Relaxed structures from a DFT study of an adlayer of tmeda on Ni/Si-terminated NiSi(010) (axes b < a < c)

They can include metastable forms and reference structures, such as a clean host or a free molecule. Learned potentials proposed many of the starting structures, and made any amorphous part.

A slab (C24H64N8Ni40Si40), relaxed in rev-vdW-DF2 with the first 32 atoms held:
176
Lattice="11.2008 0 0 -5.6004 10.3126 0 0 0 27.5" pbc="T T F"
Ni 1.742 0.04 6
Ni 7.342 0.04 6
Si -0.473 0.931 6
Si 5.128 0.931 6
Ni 1.058 2.618 6
Ni 6.659 2.618 6
Si 3.273 3.509 6
Si 8.873 3.509 6
Ni 1.742 5.196 6
Ni 7.343 5.196 6
Si -0.473 6.087 6
Si 5.128 6.087 6
Ni 1.058 7.774 6
Ni 6.659 7.774 6
Si -2.328 8.666 6
Si 3.273 8.666 6
Si 2.328 1.647 7.682
Si 7.928 1.647 7.682
Ni -1.058 2.538 7.682
Ni 4.542 2.538 7.682
Si 0.473 4.225 7.682
Si 6.073 4.225 7.682
Ni -1.742 5.117 7.682
Ni 3.858 5.117 7.682
Si -3.273 6.803 7.682
Si 2.328 6.803 7.682
Ni -1.058 7.695 7.682
Ni 4.542 7.695 7.682
Si 0.473 9.382 7.682
Si 6.073 9.382 7.682
Ni -1.742 10.273 7.682
Ni 3.858 10.273 7.682
Ni 1.048 2.624 9.325
Ni 6.651 2.624 9.326
Si 3.251 3.508 9.318
Si 8.856 3.508 9.323
Ni 1.754 5.206 9.335
Ni 7.356 5.206 9.334
Ni 1.742 0.044 9.38
Ni 7.343 0.046 9.382
Si -0.485 0.925 9.363
Si 5.116 0.922 9.361
Si -0.459 6.117 9.354
Si 5.141 6.117 9.354
Ni 1.068 7.793 9.409
Ni 6.668 7.793 9.407
Si -2.31 8.683 9.385
Si 3.29 8.686 9.384
Si 2.339 1.69 11.015
Si 7.941 1.696 11.02
Ni 4.53 2.549 10.972
Ni -1.071 2.551 10.987
Si 0.493 4.191 11.007
Si 6.09 4.194 11.002
Ni -1.706 5.086 10.987
Ni 3.893 5.083 10.982
Si -3.22 6.755 11.024
Si 2.382 6.756 11.027
Si 0.402 9.417 11.032
Si 6.013 9.418 11.038
Ni -1.095 7.698 11.122
Ni 4.507 7.705 11.117
Ni -1.738 10.297 11.114
Ni 3.863 10.303 11.117
Ni 1.703 0.13 12.526
Ni 7.274 0.14 12.514
Ni 1.053 7.792 12.453
Ni 6.657 7.786 12.458
Ni 1.109 2.681 12.603
Ni 6.701 2.686 12.598
Ni 1.789 5.179 12.558
Ni 7.374 5.187 12.556
Si -0.332 5.989 12.603
Si 5.25 5.993 12.599
Si -0.415 1.032 12.703
Si 5.15 1.052 12.719
Si 3.282 3.452 12.721
Si 8.877 3.477 12.726
Si -2.474 8.681 12.719
Si 3.118 8.703 12.699
H 0.011 8.073 14.441
H 5.521 7.854 14.482
H 2.778 0.197 14.795
H 8.884 0.399 14.762
H 3.413 6.528 14.766
N -2.004 8.56 14.806
N 3.58 8.635 14.773
H 5.445 9.614 14.801
H -1.785 6.455 14.861
H -0.279 9.776 14.893
H -3.466 7.036 14.974
H 1.904 7.394 15.141
C 5.024 8.638 15.079
C -0.566 8.738 15.108
H 1.855 9.758 15.208
C -2.434 7.228 15.302
C 2.987 7.384 15.313
C 2.938 9.855 15.368
H 5.064 4.803 15.518
H -3.844 9.253 15.523
C -2.818 9.633 15.471
H 8.089 2.345 15.722
H 3.578 4.058 16.146
H 5.184 8.424 16.148
H 0.859 1.14 16.189
H -0.356 8.466 16.156
H -0.586 4.826 16.273
H 0.958 5.704 16.328
C 4.609 4.343 16.411
H -2.34 7.194 16.397
H 3.229 7.262 16.381
H 6.22 0.935 16.606
H 2.268 2.167 16.554
H 9.652 2.301 16.592
H 5.185 3.416 16.623
C 8.56 2.236 16.724
H 4.103 0.463 16.754
C 0.188 5.221 16.949
H 6.35 6.268 16.906
C -2.333 10.067 16.874
C 3.264 10.123 16.852
C 1.538 1.475 17.004
H 4.349 10.273 16.963
H 8.226 3.084 17.344
N 8.215 0.991 17.406
H -1.954 9.203 17.446
H 0.667 4.359 17.462
N 4.593 5.303 17.506
H 2.984 9.258 17.478
C 6.777 0.864 17.567
N 2.242 0.398 17.688
H 0.934 2.034 17.736
H -4.861 9.155 17.679
H -2.338 5.441 17.772
C 5.928 5.796 17.809
N -0.397 6.195 17.861
H 0.933 10.214 18.045
H 6.64 5.011 18.141
H 6.412 1.673 18.219
H 1.385 7.259 18.151
H 2.833 4.601 18.361
C -4.245 9.779 18.362
C -1.593 5.707 18.542
H 5.871 6.56 18.604
C 3.858 4.845 18.687
H 4.461 2.756 18.783
C 0.584 6.797 18.751
H -1.035 3.642 18.853
H 0.664 0.026 19.011
H -3.654 9.099 18.996
H -2.01 6.551 19.119
C 4.458 3.638 19.444
H 3.78 5.705 19.376
H 1.068 6.079 19.448
H 0.103 7.585 19.353
C -1.422 4.479 19.454
H 2.522 1.883 19.689
H 8.844 1.996 19.714
H 5.51 3.853 19.701
N 8.507 4.05 20.036
H 1.685 3.412 20.14
H -0.667 4.68 20.252
C 2.454 2.668 20.458
C 8.592 2.682 20.537
N 3.77 3.245 20.677
H 7.89 5.963 20.695
H 7.615 2.381 20.947
C 8.06 4.952 21.089
H 9.351 2.574 21.347
H 2.095 2.213 21.395
H 7.11 4.588 21.504
H 3.053 5.115 21.49
C 3.75 4.272 21.703
H 4.759 4.693 21.832
H -2.405 5.021 21.924
H 3.44 3.827 22.66

A slab (C24H64N8Ni40Si40), relaxed in rev-vdW-DF2 with the first 32 atoms held:
176
Lattice="11.2008 0 0 -5.6004 10.3126 0 0 0 27.5" pbc="T T F"
Ni 1.742 0.04 6
Ni 7.342 0.04 6
Si -0.473 0.931 6
Si 5.128 0.931 6
Ni 1.058 2.618 6
Ni 6.659 2.618 6
Si 3.273 3.509 6
Si 8.873 3.509 6
Ni 1.742 5.196 6
Ni 7.343 5.196 6
Si -0.473 6.087 6
Si 5.128 6.087 6
Ni 1.058 7.774 6
Ni 6.659 7.774 6
Si -2.328 8.666 6
Si 3.273 8.666 6
Si 2.328 1.647 7.682
Si 7.928 1.647 7.682
Ni -1.058 2.538 7.682
Ni 4.542 2.538 7.682
Si 0.473 4.225 7.682
Si 6.073 4.225 7.682
Ni -1.742 5.117 7.682
Ni 3.858 5.117 7.682
Si -3.273 6.803 7.682
Si 2.328 6.803 7.682
Ni -1.058 7.695 7.682
Ni 4.542 7.695 7.682
Si 0.473 9.382 7.682
Si 6.073 9.382 7.682
Ni -1.742 10.273 7.682
Ni 3.858 10.273 7.682
Ni 1.755 0.05 9.332
Ni 7.356 0.05 9.332
Ni 1.051 7.782 9.328
Ni 6.652 7.782 9.328
Si -2.346 8.665 9.321
Si 3.255 8.665 9.321
Si -0.458 0.96 9.352
Si 5.142 0.96 9.352
Ni 1.068 2.636 9.405
Ni 6.669 2.636 9.405
Si 3.29 3.527 9.384
Si 8.89 3.527 9.384
Ni 1.743 5.201 9.381
Ni 7.344 5.201 9.381
Si -0.483 6.082 9.362
Si 5.118 6.081 9.362
Si 2.378 1.597 11.024
Si 7.978 1.597 11.025
Si 0.406 4.254 11.031
Si 6.008 4.254 11.032
Si -3.255 6.851 11.017
Si 2.346 6.851 11.017
Ni -1.067 7.71 10.981
Ni 4.534 7.71 10.981
Si 0.493 9.358 11.006
Si 6.094 9.357 11.007
Ni -1.706 10.244 10.982
Ni 3.895 10.245 10.982
Ni -1.095 2.539 11.12
Ni 4.507 2.539 11.119
Ni -1.737 5.142 11.111
Ni 3.864 5.142 11.112
Ni 1.056 2.63 12.457
Ni 6.657 2.63 12.46
Ni 1.691 5.284 12.506
Ni 7.293 5.285 12.508
Ni 1.78 0.033 12.564
Ni 7.379 0.033 12.564
Si -0.35 0.833 12.618
Si 5.249 0.833 12.619
Ni 1.109 7.842 12.595
Ni 6.711 7.842 12.597
Si 3.128 3.532 12.704
Si 8.729 3.532 12.707
Si -0.421 6.193 12.698
Si 5.181 6.194 12.697
Si -2.316 8.634 12.722
Si 3.282 8.635 12.719
H -0.061 2.736 14.532
H 5.533 2.733 14.534
H 3.454 1.372 14.83
H 9.063 1.368 14.823
N 3.581 3.482 14.795
N 9.186 3.478 14.801
H -0.174 4.496 14.834
H 5.425 4.494 14.83
H -2.275 5.551 14.806
H 3.33 5.556 14.791
H 1.919 2.216 15.135
H 7.529 2.207 15.146
C -0.574 3.515 15.123
C 5.022 3.515 15.121
H 1.847 4.634 15.086
H 7.448 4.621 15.101
C 2.995 2.232 15.344
C 8.607 2.223 15.347
C 2.913 4.702 15.352
C 8.514 4.693 15.365
H -2.982 7.51 15.633
H 2.616 7.519 15.603
H 6.12 0.69 16.116
H 0.498 0.702 16.164
H -0.416 3.318 16.196
H 5.176 3.32 16.194
H 0.583 6.236 16.348
H 8.829 2.136 16.423
H 3.209 2.153 16.422
H 6.182 6.218 16.366
H -0.843 9.904 16.408
H 4.748 9.899 16.446
H -1.494 7.348 16.615
C 3.01 7.392 16.634
H 4.109 7.357 16.576
C -2.593 7.378 16.666
C -0.044 0.145 16.944
C 5.571 0.147 16.901
C -2.502 4.939 16.875
C 3.095 4.954 16.861
H -1.428 4.981 17.113
H 4.168 4.989 17.102
H -2.887 8.27 17.242
H 2.721 8.289 17.206
N -3.098 6.188 17.343
N 2.505 6.208 17.321
H 0.672 9.719 17.346
C 1.053 6.202 17.357
C 6.652 6.177 17.375
H -4.933 9.719 17.376
H 2.655 4.136 17.457
H 8.266 4.116 17.468
H 0.986 2.425 17.812
H 6.629 2.418 17.762
N 5.017 1.087 17.866
N 10.594 1.071 17.918
H 0.697 5.305 17.888
H 6.297 5.275 17.897
H 0.699 7.087 17.912
H 6.294 7.056 17.937
H 8.834 0.008 18.245
H 3.241 0.061 18.176
C 6.04 1.881 18.523
C 0.409 1.878 18.574
C 9.647 0.449 18.848
C 4.052 0.491 18.788
H 6.759 1.289 19.129
H 1.138 1.298 19.179
H -0.074 2.615 19.236
H 5.567 2.625 19.185
H -0.623 8.857 19.186
H 5.038 8.856 19.204
H 3.608 1.3 19.395
H 9.198 1.262 19.445
H -3.57 9.074 19.452
H 3.117 7.519 19.554
H 1.913 8.843 19.641
H -2.648 7.575 19.784
C -0.99 9.746 19.755
C 4.635 9.693 19.799
C 2.68 8.28 20.219
C -3.025 8.525 20.231
H -0.117 10.172 20.274
H 5.482 10.132 20.353
N 3.722 9.12 20.786
N -1.953 9.349 20.778
H 2.151 7.759 21.033
H -3.743 8.276 21.026
H 8.046 0.471 21.314
H -0.803 7.7 21.53
C 3.199 10.082 21.739
C -1.287 8.647 21.866
H 9.625 0.368 22.155
H -0.513 9.29 22.309
H -2.019 8.395 22.647
H 2.713 9.545 22.569

A slab (C24H64N8Ni40Si40), relaxed in rev-vdW-DF2 with the first 32 atoms held:
176
Lattice="11.2008 0 0 -5.6004 10.3126 0 0 0 27.5" pbc="T T F"
Ni 1.742 0.04 6
Ni 7.342 0.04 6
Si -0.473 0.931 6
Si 5.128 0.931 6
Ni 1.058 2.618 6
Ni 6.659 2.618 6
Si 3.273 3.509 6
Si 8.873 3.509 6
Ni 1.742 5.196 6
Ni 7.343 5.196 6
Si -0.473 6.087 6
Si 5.128 6.087 6
Ni 1.058 7.774 6
Ni 6.659 7.774 6
Si -2.328 8.666 6
Si 3.273 8.666 6
Si 2.328 1.647 7.682
Si 7.928 1.647 7.682
Ni -1.058 2.538 7.682
Ni 4.542 2.538 7.682
Si 0.473 4.225 7.682
Si 6.073 4.225 7.682
Ni -1.742 5.117 7.682
Ni 3.858 5.117 7.682
Si -3.273 6.803 7.682
Si 2.328 6.803 7.682
Ni -1.058 7.695 7.682
Ni 4.542 7.695 7.682
Si 0.473 9.382 7.682
Si 6.073 9.382 7.682
Ni -1.742 10.273 7.682
Ni 3.858 10.273 7.682
Ni 1.755 0.051 9.332
Ni 7.355 0.051 9.333
Ni 1.049 7.782 9.326
Ni 6.652 7.782 9.327
Si -2.345 8.667 9.322
Si 3.251 8.666 9.317
Si -0.461 0.961 9.354
Si 5.142 0.96 9.352
Ni 1.067 2.636 9.404
Ni 6.668 2.635 9.407
Si 3.289 3.526 9.383
Si 8.889 3.528 9.383
Ni 1.743 5.2 9.38
Ni 7.343 5.201 9.382
Si -0.484 6.082 9.363
Si 5.118 6.079 9.36
Si 2.377 1.598 11.023
Si 7.978 1.597 11.027
Si 0.412 4.256 11.036
Si 6 4.256 11.028
Si 2.346 6.849 11.012
Si -3.257 6.852 11.017
Ni -1.068 7.712 10.985
Ni 4.532 7.71 10.968
Si 0.498 9.353 11.009
Si 6.088 9.361 11.001
Ni -1.704 10.246 10.987
Ni 3.892 10.242 10.983
Ni -1.096 2.545 11.117
Ni 4.505 2.536 11.119
Ni -1.738 5.146 11.113
Ni 3.862 5.138 11.11
Ni 1.053 2.626 12.46
Ni 6.653 2.636 12.455
Ni 1.71 5.282 12.514
Ni 7.27 5.296 12.504
Ni 1.768 0.038 12.56
Ni 7.392 0.024 12.567
Si -0.362 0.838 12.616
Si 5.269 0.832 12.611
Ni 1.116 7.839 12.598
Ni 6.698 7.845 12.589
Si 3.126 3.515 12.711
Si 8.717 3.547 12.694
Si -0.403 6.187 12.683
Si 5.148 6.212 12.71
Si -2.33 8.644 12.71
Si 3.29 8.611 12.727
H -0.104 2.703 14.532
H 5.605 2.928 14.454
H 2.677 5.326 14.703
H -2.287 5.6 14.695
H 8.949 1.423 14.807
N 3.591 3.42 14.798
N 9.166 3.523 14.776
H -0.154 4.473 14.792
H 3.849 1.32 14.9
H 5.316 4.641 14.861
H 2.155 1.871 14.981
C -0.594 3.514 15.098
C 5.027 3.611 15.103
H 7.454 4.691 15.128
H 7.464 2.324 15.188
C 3.179 2.09 15.316
C 8.549 2.296 15.345
C 8.535 4.772 15.318
C 2.757 4.498 15.434
H -2.961 7.583 15.517
H 1.753 4.077 15.565
H 5.063 10.162 15.585
H 0.926 6.524 15.973
H -0.449 3.334 16.176
H 5.23 3.365 16.159
H 2.43 7.455 16.163
H 6.243 6.313 16.323
H 3.529 9.564 16.262
H 3.258 2.084 16.415
H 8.805 2.193 16.412
H -1.489 7.563 16.538
C 4.59 9.754 16.493
H 4.145 5.713 16.564
C -2.589 7.515 16.562
C 1.663 6.893 16.72
H 5.079 8.777 16.698
H 6.433 0.626 16.789
C -2.384 5.092 16.799
C 3.282 5.06 16.772
H 0.893 1.242 16.92
H -1.301 5.22 16.947
H -0.792 10.245 16.964
H -2.968 8.404 17.093
C 6.726 6.239 17.324
N -3.025 6.316 17.27
H 3.631 4.249 17.434
H 1.139 7.591 17.394
C 5.649 0.374 17.522
H 8.49 4.265 17.452
N 2.297 5.844 17.51
N 10.296 0.404 17.581
H 0.695 4.398 17.638
C 0.473 0.787 17.83
H 6.415 5.295 17.797
H 6.34 7.07 17.935
H -4.463 10.249 18.108
N 5.21 1.59 18.197
H 7.093 2.499 18.153
H 0.45 9.92 18.217
C 1.35 5.044 18.263
H 3.292 0.828 18.437
H 2.924 10.109 18.484
H 0.516 1.53 18.644
C 9.561 0.02 18.789
H 0.694 5.71 18.846
C 6.299 2.268 18.879
H 4.668 8.279 18.895
H -1.929 9.028 18.938
C 4.005 1.442 19.01
H 1.89 4.392 18.969
H 3.537 2.442 19.117
H 5.939 3.215 19.312
H 9.517 0.907 19.447
H 2.703 7.28 19.507
C 4.535 9.134 19.579
H 6.758 1.666 19.694
H 1.703 8.703 19.968
C -1.735 8.846 20.001
H 5.534 9.397 19.969
H -1.245 7.865 20.085
C 2.496 8.002 20.313
C 4.147 0.899 20.439
H -2.717 8.787 20.529
N -0.871 9.88 20.553
N 3.734 8.659 20.706
H 3.132 0.94 20.913
H 4.782 1.588 21.02
H 2.091 7.45 21.178
H 8.425 0.154 21.462
C 3.527 9.65 21.745
C -0.542 9.585 21.939
H -0.073 8.593 22.008
H 4.49 10.107 22.021
H 5.772 0.017 22.322
H 3.112 9.159 22.64
H -1.44 9.589 22.599

A slab (C24H64N8Ni40Si40), relaxed in rev-vdW-DF2 with the first 32 atoms held:
176
Lattice="11.2008 0 0 -5.6004 10.3126 0 0 0 27.5" pbc="T T F"
Ni 1.742 0.04 6
Ni 7.342 0.04 6
Si -0.473 0.931 6
Si 5.128 0.931 6
Ni 1.058 2.618 6
Ni 6.659 2.618 6
Si 3.273 3.509 6
Si 8.873 3.509 6
Ni 1.742 5.196 6
Ni 7.343 5.196 6
Si -0.473 6.087 6
Si 5.128 6.087 6
Ni 1.058 7.774 6
Ni 6.659 7.774 6
Si -2.328 8.666 6
Si 3.273 8.666 6
Si 2.328 1.647 7.682
Si 7.928 1.647 7.682
Ni -1.058 2.538 7.682
Ni 4.542 2.538 7.682
Si 0.473 4.225 7.682
Si 6.073 4.225 7.682
Ni -1.742 5.117 7.682
Ni 3.858 5.117 7.682
Si -3.273 6.803 7.682
Si 2.328 6.803 7.682
Ni -1.058 7.695 7.682
Ni 4.542 7.695 7.682
Si 0.473 9.382 7.682
Si 6.073 9.382 7.682
Ni -1.742 10.273 7.682
Ni 3.858 10.273 7.682
Ni 1.048 2.624 9.327
Ni 6.65 2.623 9.324
Si 3.254 3.514 9.321
Si 8.854 3.507 9.323
Ni 1.754 5.209 9.338
Ni 7.354 5.207 9.334
Ni 1.743 0.042 9.377
Ni 7.345 0.041 9.378
Si -0.485 0.924 9.36
Si 5.121 0.92 9.36
Si -0.457 6.12 9.352
Si 5.136 6.119 9.358
Ni 1.07 7.794 9.409
Ni 6.668 7.793 9.405
Si -2.305 8.687 9.386
Si 3.289 8.678 9.384
Si 2.344 1.685 11.007
Si 7.936 1.681 11.015
Ni -1.073 2.543 10.983
Ni 4.534 2.552 10.974
Si 0.479 4.199 11.002
Si 6.098 4.19 11.003
Ni -1.706 5.092 10.98
Ni 3.891 5.09 10.999
Si -3.209 6.765 11.013
Si 2.369 6.76 11.042
Si 0.427 9.419 11.05
Si 6.002 9.417 11.028
Ni -1.084 7.705 11.12
Ni 4.5 7.705 11.133
Ni -1.725 10.3 11.113
Ni 3.855 10.29 11.104
Ni 1.691 0.127 12.503
Ni 1.043 7.787 12.486
Ni 6.68 7.802 12.452
Ni 7.301 0.139 12.552
Ni 1.084 2.667 12.579
Ni 6.713 2.686 12.6
Ni 1.762 5.178 12.557
Ni 7.396 5.194 12.552
Si -0.361 5.993 12.633
Si 5.288 6.005 12.571
Si -0.442 1.014 12.71
Si 5.176 1.05 12.703
Si 3.247 3.451 12.694
Si 8.875 3.472 12.7
Si -2.449 8.7 12.713
Si 3.11 8.687 12.736
H 5.634 8.018 14.334
H 2.901 0.365 14.646
H -0.01 8.05 14.632
H 3.818 6.375 14.756
N 3.633 8.486 14.819
N -2.006 8.692 14.824
H 5.356 9.696 14.895
H -0.21 9.814 14.852
H 8.515 0.153 15.008
H -1.858 6.583 14.995
H 2.155 6.984 14.994
H -3.523 7.228 15.059
C 5.08 8.645 15.056
H 5.145 3.98 15.182
C -0.579 8.829 15.171
H -0.633 3.026 15.276
C 3.209 7.137 15.265
H -3.853 9.539 15.345
C -2.488 7.401 15.382
C -2.802 9.845 15.368
H 1.428 4.283 15.467
H 1.837 9.201 15.637
C 2.883 9.531 15.597
H 7.06 5.115 15.982
H 5.342 8.309 16.07
H 9.136 3.528 16.199
H 3.687 3.839 16.196
C 4.787 3.864 16.217
C -0.975 3.39 16.258
H -0.456 8.695 16.259
H 3.364 7.03 16.351
C 1.118 4.525 16.499
H -2.408 7.434 16.478
H 5.148 2.873 16.575
N -0.325 4.653 16.553
C 3.18 0.114 16.727
H 4.21 0.504 16.684
H 6.571 0.876 16.847
H 2.521 1.011 16.85
H 1.585 5.478 16.791
H 9.832 0.224 16.976
H -0.753 2.59 17.006
N 5.252 4.987 17.018
C 6.7 5.066 17.023
C 3.441 9.768 17.028
H 1.519 3.726 17.168
H 7.991 1.84 17.332
H -4.257 8.501 17.322
H 3.911 8.85 17.412
H 7.2 4.195 17.504
H 7.021 5.976 17.556
C 7.308 1.046 17.666
H -1.907 5.429 17.655
C -0.816 5.323 17.756
H -0.394 6.345 17.759
H 0.934 8.672 17.804
N -2.517 9.551 17.896
N 2.472 10.18 18.032
H 3.562 5.189 18.217
C -3.883 9.115 18.152
H -4.581 9.973 18.294
C 4.652 5.072 18.35
H 6.755 1.414 18.545
C 1.656 9.094 18.541
H 4.497 2.962 18.837
H 5.023 6.001 18.82
H 4.637 0.254 18.887
H 2.306 8.273 18.883
H -0.897 3.61 19.103
C -0.484 4.633 19.097
H -3.905 8.499 19.064
C -1.998 10.247 19.068
H 0.609 4.538 19.191
H 3.001 0.839 19.318
C 4.922 3.874 19.289
H 6.01 3.714 19.375
H 1.073 9.448 19.404
H -2.953 5.945 19.739
H -0.823 7.394 19.776
H -2.011 9.577 19.939
H 2.499 3.26 20.084
H 8.42 4.258 20.321
N -0.967 5.306 20.305
H 2.531 5.03 20.363
H 0.672 6.614 20.384
C -2.41 5.285 20.456
C -0.424 6.641 20.492
N 4.389 3.974 20.65
C 2.941 4.053 20.706
H 4.767 6.044 21.143
H 6.111 4.891 21.42
C 5.018 5.005 21.457
H -2.675 5.617 21.472
H -0.657 6.992 21.509
H 2.6 3.905 21.743
H 4.697 4.895 22.504
